Relaxed surfaces of Li3In17N18 (Pm)

Miller indices refer to the conventional cell with roughly a = 6.2 Å, b = 10.7 Å, c = 17.1 Å, beta = 90.0°. A slab's termination, or an adsorbate's site, needn't be the most stable one. Unless it was free, the lattice is the bulk crystal's, which may come from another functional.

A (001) slab (34 In, 6 Li and 36 N atoms), relaxed in r2SCAN with the first 37 atoms held:
76
Lattice="6.1659 0 0 0 10.6536 0 0 0 31.2733" pbc="T T F"
Li 1.904 0 11.572
In 3.095 1.813 13.241
In 3.095 8.841 13.241
In 6.061 0 13.267
In 0.004 3.555 13.294
In 3.077 5.327 13.277
In 0.004 7.098 13.294
N 2.021 0 13.858
N 5.119 1.796 13.986
N 2.052 3.556 13.975
N 5.129 5.327 13.971
N 2.052 7.097 13.975
N 5.119 8.858 13.986
In 2.037 0 16.052
In 5.121 1.78 16.146
In 2.045 3.552 16.14
In 5.124 5.327 16.136
In 2.045 7.102 16.14
In 5.121 8.874 16.146
N 0.001 0 16.798
N 3.059 1.76 16.807
N 6.156 3.555 16.825
N 3.075 5.327 16.832
N 6.156 7.099 16.825
N 3.059 8.894 16.807
In 6.165 0 18.966
In 3.059 1.77 18.977
In 6.155 3.558 18.991
In 3.075 5.327 19.001
In 6.155 7.095 18.991
In 3.059 8.884 18.977
N 5.121 1.772 19.648
N 5.121 8.882 19.648
N 2.038 0 19.686
N 2.04 3.549 19.677
N 5.127 5.327 19.7
N 2.04 7.104 19.677
Li 0.019 0 7.177
In 3.154 5.327 7.204
In 3.181 1.761 7.797
In 3.181 8.893 7.797
N 2.072 0 7.941
In 0.052 3.502 7.923
In 0.052 7.151 7.923
N 5.279 1.637 8.202
N 2.152 3.579 8.202
N 5.173 5.327 8.224
N 2.152 7.075 8.202
N 5.279 9.016 8.202
Li 0.512 0 9.172
Li 2.984 0 9.852
In 2.12 3.519 10.447
In 2.12 7.134 10.447
In 5.143 1.782 10.516
In 5.124 5.327 10.458
In 5.143 8.872 10.516
N 3.057 1.67 11.021
N 3.057 8.983 11.021
N 0.016 0 11.079
N 0.036 3.564 11.072
N 3.089 5.327 11.108
N 0.036 7.09 11.072
In 2.045 0 21.819
In 2.091 3.59 21.845
In 2.091 7.063 21.845
In 5.017 1.737 21.905
In 5.017 8.917 21.905
In 5.286 5.327 21.999
N 3.183 5.327 22.262
N 2.959 1.774 22.547
N 0.057 3.435 22.527
N 0.057 7.219 22.527
N 2.959 8.879 22.547
N 0.022 0 22.628
Li 1.024 1.833 23.596
Li 1.024 8.821 23.596

A (001) slab (34 In, 6 Li and 36 N atoms), relaxed in r2SCAN with the first 36 atoms held:
76
Lattice="6.1659 0 0 0 10.6536 0 0 0 30.8057" pbc="T T F"
In 2.121 0 12.764
In 5.207 5.327 12.847
In 5.204 1.78 12.858
In 2.129 3.552 12.851
In 2.129 7.102 12.851
In 5.204 8.874 12.858
N 0.084 0 13.509
N 3.143 1.76 13.518
N 0.074 3.555 13.536
N 3.158 5.327 13.544
N 0.074 7.099 13.536
N 3.143 8.894 13.518
In 0.082 0 15.678
In 3.143 1.77 15.688
In 0.072 3.558 15.702
In 3.158 5.327 15.712
In 0.072 7.095 15.702
In 3.143 8.884 15.688
N 2.121 0 16.398
N 5.205 1.772 16.36
N 2.124 3.549 16.388
N 5.21 5.327 16.412
N 2.124 7.104 16.388
N 5.205 8.882 16.36
In 5.198 1.77 18.519
In 5.198 8.884 18.519
In 2.128 0 18.564
In 2.127 3.558 18.56
In 5.218 5.327 18.584
In 2.127 7.095 18.56
N 0.051 0 19.323
N 3.155 1.788 19.25
N 0.075 3.528 19.276
N 3.158 5.327 19.251
N 0.075 7.125 19.276
N 3.155 8.865 19.25
In 5.215 5.327 6.726
In 5.194 1.758 7.439
In 2.138 3.533 7.419
In 2.138 7.121 7.419
In 5.194 8.895 7.439
Li 2.119 0 7.451
N 0.113 0 7.755
N 3.129 1.734 7.753
N 0.054 3.588 7.768
N 3.202 5.327 7.766
N 0.054 7.065 7.768
N 3.129 8.919 7.753
In 0.081 0 9.977
In 3.145 1.767 9.974
In 0.058 3.579 10.001
In 3.185 5.327 9.998
In 0.058 7.075 10.001
In 3.145 8.887 9.974
N 2.123 0 10.612
N 5.205 1.779 10.634
N 2.125 3.555 10.634
N 2.125 7.099 10.634
N 5.205 8.874 10.634
N 5.207 5.327 10.681
Li 4.933 0 20.762
Li 0.77 1.165 20.817
Li 0.77 9.489 20.817
In 3.218 1.889 21.505
In 3.014 5.327 21.469
In 3.218 8.765 21.505
In 6.07 3.531 21.603
In 6.07 7.122 21.603
N 2.202 0 21.92
N 1.999 3.529 21.889
N 1.999 7.124 21.889
N 5.279 1.539 22.024
N 5.062 5.327 21.96
N 5.279 9.114 22.024
Li 0.456 0 22.876
Li 4.182 0 23.052

A (100) slab (68 In, 12 Li and 72 N atoms), relaxed in r2SCAN with the first 58 atoms held:
152
Lattice="10.6536 0 0 0 17.1159 0 0 0 26.6716" pbc="T T F"
Li 0 15.46 11.406
In 1.797 1.649 11.549
In 8.857 1.649 11.549
In 5.327 1.66 11.54
N 5.327 5.144 11.548
N 1.796 5.159 11.539
N 8.858 5.159 11.539
N 5.327 16.597 11.527
In 1.78 7.32 11.551
In 5.327 7.309 11.555
In 8.874 7.32 11.551
N 1.772 10.822 11.569
N 8.882 10.822 11.569
N 5.327 10.873 11.575
In 1.77 12.981 11.573
In 5.327 13.046 11.593
In 8.884 12.981 11.573
N 1.68 16.531 11.71
N 8.973 16.531 11.71
In 0 4.436 12.477
N 0 2.268 12.572
N 3.564 2.297 12.596
N 7.09 2.297 12.596
In 3.555 4.463 12.586
In 7.098 4.463 12.586
N 0 7.966 12.6
N 3.555 7.993 12.59
N 7.099 7.993 12.59
In 0 10.134 12.609
In 3.558 10.159 12.599
In 7.095 10.159 12.599
N 3.528 13.733 12.619
N 7.125 13.733 12.619
N 0 13.78 12.595
In 3.588 15.931 12.563
In 7.065 15.931 12.563
Li 0 0.299 13.045
Li 1.139 15.268 13.336
Li 9.514 15.268 13.336
Li 0 2.731 14.478
N 0 5.016 14.606
N 3.556 5.133 14.637
N 7.097 5.133 14.637
In 0 7.211 14.633
In 3.552 7.298 14.642
In 7.102 7.298 14.642
N 3.55 16.545 14.644
N 7.104 16.545 14.644
In 3.488 1.617 14.653
In 7.165 1.617 14.653
N 0 10.844 14.652
N 3.549 10.835 14.654
N 7.104 10.835 14.654
In 0 13.01 14.669
In 3.558 13.007 14.668
In 7.095 13.007 14.668
N 0 16.294 14.69
Li 0 0.962 15.546
Li 9.073 16.494 7.238
Li 0.016 3.085 8.19
N 7.203 16.573 8.369
N 0.003 5.019 8.522
N 3.557 5.143 8.46
N 7.098 5.153 8.458
N 7.097 10.79 8.492
N 3.543 10.862 8.514
N 10.645 10.979 8.517
N 10.52 16.326 8.513
N 3.551 16.576 8.484
In 3.468 1.499 8.714
In 7.166 1.517 8.733
In 0.003 7.061 8.713
In 3.538 7.171 8.717
In 7.107 7.184 8.714
In 10.639 13.031 8.712
In 7.069 12.814 8.75
In 3.543 12.892 8.764
Li 10.627 1.044 9.18
N 1.639 2.281 9.402
N 5.325 2.323 9.439
N 9.001 2.288 9.403
In 5.329 4.492 9.406
N 1.741 8.038 9.448
In 1.74 10.226 9.412
In 5.31 10.198 9.45
In 8.909 10.211 9.419
In 5.358 15.948 9.354
In 1.757 15.97 9.421
In 1.857 4.44 9.485
In 8.801 4.452 9.481
N 5.319 8.038 9.474
N 8.914 8.028 9.45
N 8.801 13.728 9.535
N 1.791 13.787 9.533
N 5.335 13.78 9.492
In 8.785 15.891 9.659
N 1.667 2.235 15.615
N 5.327 2.242 15.649
N 8.986 2.24 15.612
In 1.807 4.399 15.643
In 5.326 4.393 15.609
In 8.846 4.401 15.643
N 1.761 7.907 15.648
N 8.894 7.94 15.648
In 1.771 10.061 15.584
In 5.328 10.148 15.636
In 8.882 10.116 15.629
N 1.795 13.73 15.585
In 5.33 15.842 15.634
N 5.325 7.982 15.651
N 5.312 13.669 15.723
N 8.871 13.657 15.711
In 8.882 15.848 15.806
In 1.773 15.913 15.79
N 1.823 10.792 17.648
In 1.755 12.944 17.58
In 1.851 1.621 17.714
In 8.792 1.603 17.699
N 1.755 5.126 17.738
N 5.331 5.144 17.697
N 8.893 5.14 17.738
N 5.317 10.878 17.742
N 8.86 10.852 17.708
In 5.321 1.581 17.788
In 1.752 7.296 17.804
In 5.336 7.295 17.773
In 8.898 7.315 17.801
N 5.322 16.526 17.754
In 5.284 13.05 17.886
In 8.939 13.021 17.903
N 9.014 16.548 17.887
N 1.64 16.561 17.886
Li 0.02 15.3 18.191
In 10.647 4.202 18.479
In 3.561 4.29 18.488
In 7.097 4.279 18.482
In 3.568 9.926 18.454
In 7.099 9.979 18.468
In 0.01 10.055 18.48
In 3.484 15.727 18.487
In 7.171 15.719 18.521
N 10.645 2.168 18.695
N 7.085 2.252 18.744
N 3.553 7.902 18.722
N 7.103 7.948 18.71
N 0.004 8.013 18.719
N 3.565 2.263 18.752
N 0.135 13.47 18.822
N 3.412 13.662 18.818
N 7.102 13.678 18.752
Li 10.63 0.281 19.086
Li 1.656 13.605 20.011
